Relaxed structures from a DFT study of CH2F2 adsorbed on bare C54-TiSi2(001)

They can include metastable forms and reference structures, such as a clean host or a free molecule. Learned potentials proposed many of the starting structures, and made any amorphous part.

A slab (1 C, 2 F, 2 H, 64 Si and 32 Ti atoms), relaxed in r2SCAN+rVV10 with the first 48 atoms held:
101
Lattice="12.5473 0 0 -1.763 12.492 0 0 0 23" pbc="T T F"
Si 4.962 0.254 5
Ti 2.242 0.781 5
Si 12.07 1.307 5
Si 9.447 1.816 5
Ti 6.727 2.342 5
Si 4.008 2.869 5
Si 1.384 3.377 5
Ti 11.212 3.904 5
Si 8.493 4.43 5
Si 5.869 4.939 5
Ti 3.15 5.465 5
Si 0.43 5.992 5
Si 10.354 6.5 5
Ti 7.635 7.027 5
Si 4.915 7.553 5
Si 2.292 8.062 5
Ti -0.428 8.588 5
Si 9.4 9.115 5
Si 6.776 9.623 5
Ti 4.057 10.15 5
Si 1.337 10.676 5
Si -1.286 11.184 5
Ti 8.542 11.711 5
Si 5.822 12.238 5
Ti 0 0 7.127
Si 9.828 0.527 7.127
Si 7.204 1.035 7.127
Ti 4.485 1.562 7.127
Si 1.765 2.088 7.127
Si 11.689 2.596 7.127
Ti 8.97 3.123 7.127
Si 6.25 3.65 7.127
Si 3.627 4.158 7.127
Ti 0.907 4.684 7.127
Si 10.735 5.211 7.127
Si 8.112 5.719 7.127
Ti 5.392 6.246 7.127
Si 2.673 6.773 7.127
Si 0.049 7.281 7.127
Ti 9.877 7.808 7.127
Si 7.157 8.334 7.127
Si 4.534 8.842 7.127
Ti 1.815 9.369 7.127
Si -0.905 9.896 7.127
Si 9.019 10.404 7.127
Ti 6.299 10.931 7.127
Si 3.58 11.457 7.127
Si 0.956 11.965 7.127
Ti 6.276 0.001 9.246
Ti 2.698 3.122 9.246
Ti -0.879 6.245 9.248
Ti 8.087 9.368 9.246
Si 3.537 0.579 9.29
Si 0.905 1.082 9.274
Si 8.065 2.053 9.261
Si 5.43 2.544 9.287
Si -0.032 3.691 9.317
Si 9.884 4.193 9.256
Ti 7.181 4.685 9.348
Si 4.484 5.181 9.26
Si 1.853 5.666 9.292
Si 8.934 6.826 9.291
Si 6.299 7.319 9.261
Ti 3.603 7.809 9.348
Si 0.905 8.301 9.263
Si 10.822 8.789 9.288
Si 5.353 9.949 9.29
Si 2.723 10.441 9.261
Ti 0.026 10.931 9.342
Si 9.884 11.42 9.258
Si 7.243 11.913 9.29
Ti 10.757 1.562 9.351
Si 11.266 0.018 11.383
Ti 8.595 0.731 11.386
Si 10.208 3.084 11.373
Si 7.699 3.157 11.397
Ti 5.045 3.867 11.382
Ti 9.335 5.511 11.39
Si 6.654 6.213 11.393
Si 4.141 6.291 11.397
Ti 1.445 6.982 11.387
Ti 5.758 8.64 11.39
Si 3.07 9.332 11.394
Si 0.558 9.419 11.395
Ti 10.414 10.097 11.391
Ti 2.178 11.76 11.393
Si -0.519 12.426 11.382
Si 5.849 1.179 11.468
Si 3.161 1.943 11.457
Ti 0.396 2.39 11.469
Si 2.309 4.317 11.459
Si -0.48 5.085 11.475
Si 11.237 7.446 11.458
Si 8.505 8.185 11.467
Si 7.672 10.544 11.47
Si 4.916 11.312 11.469
F 0.201 2.345 13.68
H 0.382 4.239 14.345
H 1.837 3.134 14.549
C 0.756 3.251 14.614
F 0.298 2.873 15.814

A slab (1 C, 2 F, 2 H, 64 Si and 32 Ti atoms), relaxed in r2SCAN+rVV10 with the first 48 atoms held:
101
Lattice="12.5473 0 0 -1.763 12.492 0 0 0 23" pbc="T T F"
Si 4.962 0.254 5
Ti 2.242 0.781 5
Si 12.07 1.307 5
Si 9.447 1.816 5
Ti 6.727 2.342 5
Si 4.008 2.869 5
Si 1.384 3.377 5
Ti 11.212 3.904 5
Si 8.493 4.43 5
Si 5.869 4.939 5
Ti 3.15 5.465 5
Si 0.43 5.992 5
Si 10.354 6.5 5
Ti 7.635 7.027 5
Si 4.915 7.553 5
Si 2.292 8.062 5
Ti -0.428 8.588 5
Si 9.4 9.115 5
Si 6.776 9.623 5
Ti 4.057 10.15 5
Si 1.337 10.676 5
Si -1.286 11.184 5
Ti 8.542 11.711 5
Si 5.822 12.238 5
Ti 0 0 7.127
Si 9.828 0.527 7.127
Si 7.204 1.035 7.127
Ti 4.485 1.562 7.127
Si 1.765 2.088 7.127
Si 11.689 2.596 7.127
Ti 8.97 3.123 7.127
Si 6.25 3.65 7.127
Si 3.627 4.158 7.127
Ti 0.907 4.684 7.127
Si 10.735 5.211 7.127
Si 8.112 5.719 7.127
Ti 5.392 6.246 7.127
Si 2.673 6.773 7.127
Si 0.049 7.281 7.127
Ti 9.877 7.808 7.127
Si 7.157 8.334 7.127
Si 4.534 8.842 7.127
Ti 1.815 9.369 7.127
Si -0.905 9.896 7.127
Si 9.019 10.404 7.127
Ti 6.299 10.931 7.127
Si 3.58 11.457 7.127
Si 0.956 11.965 7.127
Ti 6.276 0 9.246
Ti 2.698 3.122 9.246
Ti -0.88 6.246 9.248
Ti 8.087 9.368 9.246
Si 3.537 0.579 9.291
Si 0.905 1.083 9.274
Si 8.065 2.054 9.26
Si 5.43 2.542 9.288
Si -0.032 3.691 9.316
Si 9.884 4.194 9.256
Ti 7.181 4.686 9.348
Si 4.484 5.182 9.26
Si 1.852 5.666 9.292
Si 8.933 6.825 9.291
Si 6.299 7.319 9.261
Ti 3.602 7.809 9.348
Si 0.905 8.302 9.263
Si 10.822 8.789 9.288
Si 5.353 9.948 9.29
Si 2.723 10.441 9.262
Ti 0.025 10.931 9.343
Si 9.883 11.42 9.258
Si 7.244 11.912 9.29
Ti 10.756 1.562 9.351
Si 11.267 0.018 11.383
Ti 8.595 0.731 11.385
Si 10.207 3.083 11.373
Si 7.698 3.158 11.396
Ti 5.044 3.867 11.382
Ti 9.335 5.511 11.39
Si 6.655 6.213 11.393
Si 4.14 6.292 11.397
Ti 1.445 6.982 11.387
Ti 5.758 8.64 11.391
Si 3.07 9.332 11.394
Si 0.557 9.418 11.395
Ti 10.414 10.097 11.391
Ti 2.178 11.759 11.393
Si -0.519 12.427 11.383
Si 5.848 1.179 11.468
Si 3.16 1.944 11.457
Ti 0.394 2.391 11.468
Si 2.309 4.317 11.458
Si -0.48 5.085 11.473
Si 11.237 7.445 11.459
Si 8.506 8.185 11.467
Si 7.672 10.544 11.47
Si 4.916 11.312 11.469
F 0.196 2.352 13.681
H 0.327 4.248 14.356
H 1.816 3.184 14.54
C 0.732 3.269 14.614
F 0.296 2.871 15.817

A slab (1 C, 2 F, 2 H, 64 Si and 32 Ti atoms), relaxed in r2SCAN+rVV10 with the first 48 atoms held:
101
Lattice="12.5473 0 0 -1.763 12.492 0 0 0 23" pbc="T T F"
Si 4.962 0.254 5
Ti 2.242 0.781 5
Si 12.07 1.307 5
Si 9.447 1.816 5
Ti 6.727 2.342 5
Si 4.008 2.869 5
Si 1.384 3.377 5
Ti 11.212 3.904 5
Si 8.493 4.43 5
Si 5.869 4.939 5
Ti 3.15 5.465 5
Si 0.43 5.992 5
Si 10.354 6.5 5
Ti 7.635 7.027 5
Si 4.915 7.553 5
Si 2.292 8.062 5
Ti -0.428 8.588 5
Si 9.4 9.115 5
Si 6.776 9.623 5
Ti 4.057 10.15 5
Si 1.337 10.676 5
Si -1.286 11.184 5
Ti 8.542 11.711 5
Si 5.822 12.238 5
Ti 0 0 7.127
Si 9.828 0.527 7.127
Si 7.204 1.035 7.127
Ti 4.485 1.562 7.127
Si 1.765 2.088 7.127
Si 11.689 2.596 7.127
Ti 8.97 3.123 7.127
Si 6.25 3.65 7.127
Si 3.627 4.158 7.127
Ti 0.907 4.684 7.127
Si 10.735 5.211 7.127
Si 8.112 5.719 7.127
Ti 5.392 6.246 7.127
Si 2.673 6.773 7.127
Si 0.049 7.281 7.127
Ti 9.877 7.808 7.127
Si 7.157 8.334 7.127
Si 4.534 8.842 7.127
Ti 1.815 9.369 7.127
Si -0.905 9.896 7.127
Si 9.019 10.404 7.127
Ti 6.299 10.931 7.127
Si 3.58 11.457 7.127
Si 0.956 11.965 7.127
Ti 2.698 3.124 9.246
Ti 11.663 6.247 9.248
Ti 8.087 9.37 9.246
Ti 4.509 12.49 9.247
Si 3.542 0.579 9.29
Si 0.9 1.073 9.258
Ti 10.758 1.562 9.341
Si 8.061 2.052 9.261
Si 5.432 2.543 9.29
Si -0.038 3.703 9.288
Si 9.879 4.191 9.264
Ti 7.181 4.683 9.348
Si 4.485 5.173 9.261
Si 1.851 5.667 9.291
Si 8.932 6.824 9.291
Si 6.301 7.311 9.26
Ti 3.604 7.806 9.349
Si 0.901 8.3 9.257
Si 10.816 8.801 9.317
Si 5.355 9.948 9.288
Si 2.719 10.439 9.261
Ti 0.028 10.93 9.35
Si 9.878 11.411 9.275
Si 7.248 11.912 9.291
Si 11.308 0.074 11.383
Ti 8.608 0.734 11.392
Ti 0.371 2.396 11.391
Si 10.227 3.072 11.396
Si 7.715 3.162 11.393
Ti 5.026 3.851 11.39
Ti 9.342 5.512 11.39
Si 6.643 6.201 11.397
Si 4.13 6.277 11.393
Ti 1.448 6.981 11.391
Ti 5.738 8.624 11.382
Si 3.077 9.332 11.396
Si 0.565 9.405 11.374
Ti 2.189 11.76 11.386
Si -0.477 12.475 11.38
Si 5.869 1.179 11.469
Si 3.111 1.949 11.47
Si 2.278 4.31 11.465
Si -0.452 5.045 11.456
Si 11.264 7.41 11.478
Si 8.481 8.172 11.455
Ti 10.391 10.104 11.469
Si 7.622 10.547 11.457
Si 4.936 11.313 11.47
F 10.589 10.129 13.683
H 9.541 8.583 14.439
H 8.749 10.238 14.501
C 9.657 9.649 14.631
F 10.208 9.865 15.833

A slab (1 C, 2 F, 2 H, 64 Si and 32 Ti atoms), relaxed in r2SCAN+rVV10 with the first 48 atoms held:
101
Lattice="12.5473 0 0 -1.763 12.492 0 0 0 23" pbc="T T F"
Si 4.962 0.254 5
Ti 2.242 0.781 5
Si 12.07 1.307 5
Si 9.447 1.816 5
Ti 6.727 2.342 5
Si 4.008 2.869 5
Si 1.384 3.377 5
Ti 11.212 3.904 5
Si 8.493 4.43 5
Si 5.869 4.939 5
Ti 3.15 5.465 5
Si 0.43 5.992 5
Si 10.354 6.5 5
Ti 7.635 7.027 5
Si 4.915 7.553 5
Si 2.292 8.062 5
Ti -0.428 8.588 5
Si 9.4 9.115 5
Si 6.776 9.623 5
Ti 4.057 10.15 5
Si 1.337 10.676 5
Si -1.286 11.184 5
Ti 8.542 11.711 5
Si 5.822 12.238 5
Ti 0 0 7.127
Si 9.828 0.527 7.127
Si 7.204 1.035 7.127
Ti 4.485 1.562 7.127
Si 1.765 2.088 7.127
Si 11.689 2.596 7.127
Ti 8.97 3.123 7.127
Si 6.25 3.65 7.127
Si 3.627 4.158 7.127
Ti 0.907 4.684 7.127
Si 10.735 5.211 7.127
Si 8.112 5.719 7.127
Ti 5.392 6.246 7.127
Si 2.673 6.773 7.127
Si 0.049 7.281 7.127
Ti 9.877 7.808 7.127
Si 7.157 8.334 7.127
Si 4.534 8.842 7.127
Ti 1.815 9.369 7.127
Si -0.905 9.896 7.127
Si 9.019 10.404 7.127
Ti 6.299 10.931 7.127
Si 3.58 11.457 7.127
Si 0.956 11.965 7.127
Ti 6.275 -0.001 9.246
Ti 2.698 3.122 9.248
Ti -0.883 6.245 9.246
Ti 8.091 9.369 9.246
Si 3.546 0.568 9.316
Si 0.914 1.071 9.256
Ti 10.758 1.563 9.348
Si 8.061 2.059 9.26
Si 5.43 2.543 9.293
Si -0.036 3.702 9.291
Si 9.877 4.196 9.261
Ti 7.18 4.686 9.348
Si 4.483 5.178 9.263
Si 1.853 5.666 9.288
Si 8.931 6.825 9.29
Si 6.3 7.317 9.262
Ti 3.603 7.808 9.342
Si 0.914 8.297 9.258
Si 10.821 8.789 9.29
Si 5.352 9.948 9.291
Si 2.72 10.452 9.274
Si 9.88 11.423 9.261
Si 7.244 11.911 9.288
Ti 0.024 10.931 9.352
Si 11.276 0.034 11.396
Ti 8.622 0.744 11.382
Ti 0.365 2.387 11.39
Si 10.232 3.09 11.393
Si 7.717 3.168 11.397
Ti 5.022 3.859 11.388
Ti 9.335 5.517 11.391
Si 6.648 6.208 11.394
Si 4.135 6.296 11.396
Ti 1.444 6.974 11.39
Ti 5.755 8.636 11.393
Si 3.059 9.303 11.382
Si 0.534 9.387 11.382
Ti 10.41 10.1 11.385
Si -0.525 12.453 11.373
Si 5.886 1.193 11.459
Si 3.098 1.962 11.474
Si 2.267 4.322 11.459
Si -0.464 5.061 11.467
Si 11.249 7.421 11.47
Si 8.494 8.189 11.469
Si 7.662 10.548 11.468
Si 4.974 11.313 11.457
Ti 2.209 11.76 11.468
F 2.014 11.713 13.681
H 3.866 1.119 14.355
H 5.378 0.086 14.542
C 4.292 0.149 14.614
F 2.1 12.233 15.816

A slab (1 C, 2 F, 2 H, 64 Si and 32 Ti atoms), relaxed in r2SCAN+rVV10 with the first 48 atoms held:
101
Lattice="12.5473 0 0 -1.763 12.492 0 0 0 23" pbc="T T F"
Si 4.962 0.254 5
Ti 2.242 0.781 5
Si 12.07 1.307 5
Si 9.447 1.816 5
Ti 6.727 2.342 5
Si 4.008 2.869 5
Si 1.384 3.377 5
Ti 11.212 3.904 5
Si 8.493 4.43 5
Si 5.869 4.939 5
Ti 3.15 5.465 5
Si 0.43 5.992 5
Si 10.354 6.5 5
Ti 7.635 7.027 5
Si 4.915 7.553 5
Si 2.292 8.062 5
Ti -0.428 8.588 5
Si 9.4 9.115 5
Si 6.776 9.623 5
Ti 4.057 10.15 5
Si 1.337 10.676 5
Si -1.286 11.184 5
Ti 8.542 11.711 5
Si 5.822 12.238 5
Ti 0 0 7.127
Si 9.828 0.527 7.127
Si 7.204 1.035 7.127
Ti 4.485 1.562 7.127
Si 1.765 2.088 7.127
Si 11.689 2.596 7.127
Ti 8.97 3.123 7.127
Si 6.25 3.65 7.127
Si 3.627 4.158 7.127
Ti 0.907 4.684 7.127
Si 10.735 5.211 7.127
Si 8.112 5.719 7.127
Ti 5.392 6.246 7.127
Si 2.673 6.773 7.127
Si 0.049 7.281 7.127
Ti 9.877 7.808 7.127
Si 7.157 8.334 7.127
Si 4.534 8.842 7.127
Ti 1.815 9.369 7.127
Si -0.905 9.896 7.127
Si 9.019 10.404 7.127
Ti 6.299 10.931 7.127
Si 3.58 11.457 7.127
Si 0.956 11.965 7.127
Ti 6.276 0 9.247
Ti 2.697 3.122 9.247
Ti -0.879 6.245 9.247
Ti 8.087 9.368 9.246
Si 3.537 0.579 9.291
Si 0.905 1.082 9.273
Si 8.064 2.054 9.261
Si 5.431 2.542 9.288
Si -0.032 3.692 9.316
Si 9.884 4.193 9.257
Ti 7.181 4.685 9.348
Si 4.483 5.182 9.26
Si 1.852 5.667 9.291
Si 8.933 6.825 9.29
Si 6.299 7.318 9.261
Ti 3.603 7.809 9.348
Si 0.906 8.301 9.264
Si 10.822 8.789 9.288
Si 5.353 9.948 9.29
Si 2.723 10.44 9.262
Ti 0.026 10.93 9.342
Si 9.884 11.42 9.258
Si 7.244 11.912 9.29
Ti 10.757 1.562 9.35
Si 11.263 0.018 11.382
Ti 8.597 0.732 11.385
Si 10.219 3.085 11.377
Si 7.707 3.161 11.397
Ti 5.043 3.866 11.381
Ti 9.336 5.512 11.39
Si 6.655 6.213 11.394
Si 4.14 6.29 11.396
Ti 1.443 6.978 11.39
Ti 5.757 8.639 11.389
Si 3.07 9.331 11.395
Si 0.556 9.416 11.396
Ti 10.414 10.097 11.391
Ti 2.177 11.759 11.394
Si -0.522 12.424 11.38
Si 5.849 1.178 11.469
Si 3.156 1.945 11.457
Ti 0.389 2.386 11.465
Si 2.304 4.318 11.458
Si -0.479 5.083 11.475
Si 11.239 7.443 11.459
Si 8.505 8.184 11.467
Si 7.672 10.543 11.471
Si 4.918 11.313 11.47
F 0.197 2.381 13.702
H 2.037 2.962 14.268
C 1.18 2.447 14.707
F 1.5 1.185 15.027
H 0.708 2.942 15.554

A slab (1 C, 2 F, 2 H, 64 Si and 32 Ti atoms), relaxed in rev-vdW-DF2 with the first 48 atoms held:
101
Lattice="12.6175 0 0 -1.7729 12.5619 0 0 0 23.1288" pbc="T T F"
Si 4.99 0.255 5.028
Ti 2.255 0.785 5.028
Si 12.138 1.314 5.028
Si 9.5 1.826 5.028
Ti 6.765 2.355 5.028
Si 4.03 2.885 5.028
Si 1.392 3.396 5.028
Ti 11.275 3.926 5.028
Si 8.541 4.455 5.028
Si 5.902 4.967 5.028
Ti 3.168 5.496 5.028
Si 0.432 6.026 5.028
Si 10.412 6.536 5.028
Ti 7.678 7.066 5.028
Si 4.942 7.595 5.028
Si 2.305 8.107 5.028
Ti -0.43 8.636 5.028
Si 9.453 9.166 5.028
Si 6.814 9.677 5.028
Ti 4.08 10.207 5.028
Si 1.344 10.736 5.028
Si -1.293 11.247 5.028
Ti 8.59 11.777 5.028
Si 5.855 12.306 5.028
Ti 0 0 7.167
Si 9.883 0.53 7.167
Si 7.244 1.041 7.167
Ti 4.51 1.571 7.167
Si 1.775 2.1 7.167
Si 11.755 2.611 7.167
Ti 9.02 3.141 7.167
Si 6.285 3.67 7.167
Si 3.647 4.181 7.167
Ti 0.912 4.71 7.167
Si 10.795 5.24 7.167
Si 8.157 5.751 7.167
Ti 5.422 6.281 7.167
Si 2.688 6.811 7.167
Si 0.049 7.322 7.167
Ti 9.932 7.852 7.167
Si 7.197 8.381 7.167
Si 4.559 8.892 7.167
Ti 1.825 9.421 7.167
Si -0.91 9.951 7.167
Si 9.069 10.462 7.167
Ti 6.334 10.992 7.167
Si 3.6 11.521 7.167
Si 0.961 12.032 7.167
Ti 6.311 0 9.299
Si 3.564 0.578 9.34
Si 0.906 1.082 9.328
Si 8.113 2.072 9.312
Si 5.453 2.56 9.337
Ti 2.713 3.139 9.298
Si 9.935 4.212 9.308
Si 4.513 5.217 9.313
Si 1.854 5.702 9.341
Ti -0.886 6.281 9.3
Si 8.99 6.86 9.34
Si 6.331 7.353 9.314
Si 0.914 8.355 9.315
Si 10.876 8.842 9.338
Ti 8.132 9.421 9.299
Si 5.39 10 9.339
Si 2.734 10.493 9.314
Si 9.943 11.49 9.311
Si 7.277 11.983 9.338
Ti 10.817 1.571 9.396
Si -0.026 3.709 9.367
Ti 7.22 4.712 9.392
Ti 3.623 7.853 9.392
Ti 0.025 10.993 9.386
Si 11.325 0.037 11.448
Ti 8.636 0.744 11.438
Si 10.272 3.085 11.44
Ti 5.06 3.893 11.435
Ti 9.396 5.536 11.444
Ti 1.445 7.03 11.441
Ti 5.797 8.68 11.444
Ti 10.464 10.161 11.444
Ti 2.201 11.819 11.447
Si -0.509 12.478 11.45
Si 5.869 1.195 11.53
Si 3.188 1.941 11.519
Ti 0.404 2.398 11.519
Si 7.734 3.196 11.461
Si 2.301 4.351 11.517
Si -0.467 5.11 11.536
Si 6.698 6.227 11.459
Si 4.153 6.345 11.463
Si 11.287 7.495 11.523
Si 8.568 8.221 11.529
Si 3.094 9.363 11.46
Si 0.552 9.492 11.461
Si 7.693 10.616 11.53
Si 4.964 11.366 11.53
F 0.21 2.345 13.765
H 0.125 4.267 14.418
H 1.742 3.377 14.603
C 0.647 3.338 14.688
F 0.269 2.91 15.911

A slab (1 C, 2 F, 2 H, 64 Si and 32 Ti atoms), relaxed in vdW-DF2 with the first 48 atoms held:
101
Lattice="12.8861 0 0 -1.8106 12.8293 0 0 0 23.621" pbc="T T F"
Si 5.096 0.261 5.135
Ti 2.303 0.802 5.135
Si 12.396 1.342 5.135
Si 9.702 1.865 5.135
Ti 6.909 2.405 5.135
Si 4.116 2.946 5.135
Si 1.421 3.468 5.135
Ti 11.515 4.009 5.135
Si 8.722 4.55 5.135
Si 6.028 5.072 5.135
Ti 3.235 5.613 5.135
Si 0.442 6.154 5.135
Si 10.634 6.676 5.135
Ti 7.841 7.217 5.135
Si 5.048 7.757 5.135
Si 2.354 8.28 5.135
Ti -0.44 8.82 5.135
Si 9.654 9.361 5.135
Si 6.959 9.883 5.135
Ti 4.166 10.424 5.135
Si 1.373 10.964 5.135
Si -1.321 11.486 5.135
Ti 8.773 12.027 5.135
Si 5.979 12.568 5.135
Ti 0 0 7.319
Si 10.093 0.541 7.319
Si 7.399 1.063 7.319
Ti 4.606 1.604 7.319
Si 1.813 2.144 7.319
Si 12.005 2.666 7.319
Ti 9.212 3.207 7.319
Si 6.419 3.749 7.319
Si 3.725 4.27 7.319
Ti 0.931 4.811 7.319
Si 11.025 5.352 7.319
Si 8.331 5.873 7.319
Ti 5.538 6.415 7.319
Si 2.745 6.956 7.319
Si 0.05 7.478 7.319
Ti 10.144 8.019 7.319
Si 7.35 8.559 7.319
Si 4.656 9.081 7.319
Ti 1.864 9.622 7.319
Si -0.929 10.163 7.319
Si 9.262 10.685 7.319
Ti 6.469 11.226 7.319
Si 3.677 11.766 7.319
Si 0.982 12.288 7.319
Si 3.614 0.593 9.397
Si 10.073 4.325 9.438
Ti 11.008 1.621 9.534
Si 8.233 2.195 9.528
Si 5.615 2.655 9.507
Ti 2.792 3.202 9.53
Si 0.13 3.658 9.489
Si 4.582 5.412 9.486
Si 9.17 7.049 9.48
Si 6.475 7.45 9.497
Si 11.177 9.011 9.53
Si 5.603 10.179 9.499
Si 2.658 10.797 9.454
Ti 0.027 11.182 9.55
Si 10.214 11.734 9.466
Si 7.236 12.348 9.475
Si 0.91 0.994 9.569
Ti 7.406 4.815 9.564
Si 1.866 5.796 9.567
Ti -0.888 6.361 9.61
Ti 3.662 8.052 9.562
Si 0.899 8.59 9.572
Ti 8.279 9.659 9.565
Ti 4.572 12.817 9.595
Si 11.438 3.709 11.381
Si 4.027 10.408 11.425
Si 8.839 12.333 11.388
Ti 8.425 0.729 11.649
Ti 5.197 4.101 11.556
Ti 9.632 5.699 11.591
Si 4.209 6.569 11.65
Ti 6.039 8.814 11.598
Ti 10.563 10.37 11.63
Ti 1.992 12.31 11.588
Si 5.678 1.576 11.716
Ti 0.776 2.319 11.719
Si 6.768 6.307 11.676
Ti 1.336 7.109 11.68
Si 8.88 8.194 11.693
Si 1.464 9.749 11.744
Si -0.782 12.497 11.716
Si 8.779 3.258 11.764
Si 2.461 4.631 11.809
Si 11.421 7.94 11.795
Si 3.315 2.438 12.166
Si -0.772 5.829 12.526
Si 8.034 10.275 12.491
Si 4.495 12.4 12.735
F 0.239 2.257 13.982
H 0.752 4.04 14.836
C 0.844 2.984 15.08
H 1.857 2.602 15.175
F 0.108 2.682 16.192

A slab (1 C, 2 F, 2 H, 64 Si and 32 Ti atoms), relaxed in optB88-vdW with the first 48 atoms held:
101
Lattice="12.6778 0 0 -1.7814 12.6219 0 0 0 23.2392" pbc="T T F"
Si 5.014 0.257 5.052
Ti 2.265 0.789 5.052
Si 12.195 1.321 5.052
Si 9.545 1.835 5.052
Ti 6.797 2.366 5.052
Si 4.05 2.899 5.052
Si 1.398 3.412 5.052
Ti 11.329 3.945 5.052
Si 8.581 4.476 5.052
Si 5.93 4.99 5.052
Ti 3.183 5.522 5.052
Si 0.434 6.054 5.052
Si 10.462 6.568 5.052
Ti 7.714 7.1 5.052
Si 4.966 7.632 5.052
Si 2.316 8.146 5.052
Ti -0.433 8.677 5.052
Si 9.498 9.21 5.052
Si 6.847 9.723 5.052
Ti 4.099 10.256 5.052
Si 1.351 10.787 5.052
Si -1.299 11.3 5.052
Ti 8.631 11.833 5.052
Si 5.883 12.365 5.052
Ti 0 0 7.201
Si 9.93 0.532 7.201
Si 7.279 1.046 7.201
Ti 4.532 1.578 7.201
Si 1.783 2.11 7.201
Si 11.811 2.623 7.201
Ti 9.063 3.156 7.201
Si 6.315 3.688 7.201
Si 3.665 4.201 7.201
Ti 0.916 4.733 7.201
Si 10.847 5.265 7.201
Si 8.196 5.779 7.201
Ti 5.448 6.311 7.201
Si 2.701 6.843 7.201
Si 0.049 7.357 7.201
Ti 9.98 7.889 7.201
Si 7.231 8.421 7.201
Si 4.581 8.934 7.201
Ti 1.834 9.466 7.201
Si -0.914 9.999 7.201
Si 9.113 10.512 7.201
Ti 6.364 11.045 7.201
Si 3.617 11.576 7.201
Si 0.966 12.089 7.201
Ti 6.342 0.003 9.334
Ti 2.726 3.151 9.333
Si 9.979 4.229 9.347
Ti -0.888 6.313 9.336
Ti 8.17 9.463 9.334
Si 9.996 11.547 9.35
Si 3.577 0.592 9.375
Si 0.907 1.093 9.37
Ti 10.869 1.578 9.44
Si 8.157 2.078 9.355
Si 5.482 2.563 9.369
Si -0.023 3.734 9.415
Ti 7.256 4.735 9.448
Si 4.54 5.244 9.352
Si 1.864 5.72 9.386
Si 9.032 6.9 9.373
Si 6.356 7.393 9.356
Ti 3.641 7.89 9.438
Si 0.924 8.39 9.358
Si 10.931 8.874 9.37
Si 5.417 10.056 9.383
Si 2.742 10.543 9.352
Ti 0.026 11.044 9.443
Si 7.309 12.032 9.384
Si 11.349 -0.001 11.501
Ti 8.676 0.733 11.473
Si 10.341 3.127 11.487
Si 7.81 3.188 11.516
Ti 5.116 3.911 11.458
Ti 9.417 5.562 11.469
Si 4.159 6.342 11.515
Si 6.697 6.286 11.514
Ti 1.455 7.048 11.476
Ti 5.827 8.739 11.478
Si 3.131 9.446 11.51
Si 0.595 9.511 11.516
Ti 10.538 10.205 11.467
Ti 2.182 11.879 11.47
Si -0.56 12.557 11.499
Si 5.874 1.204 11.582
Si 3.227 1.961 11.576
Ti 0.411 2.42 11.556
Si 2.354 4.319 11.597
Si -0.514 5.204 11.629
Si 11.32 7.543 11.572
Si 8.629 8.252 11.58
Si 7.783 10.597 11.621
Si 4.938 11.487 11.622
F 0.193 2.366 13.803
H 0.363 4.282 14.453
H 1.821 3.173 14.703
C 0.735 3.294 14.743
F 0.251 2.932 15.953

The free adsorbate (1 C, 2 F and 2 H atoms), relaxed in optB88-vdW:
5
pbc="F F F"
C 0.071 0.039 -0.016
H 0.974 -0.48 -0.357
H 0.196 1.123 0.091
F -0.303 -0.482 1.197
F -0.938 -0.2 -0.916
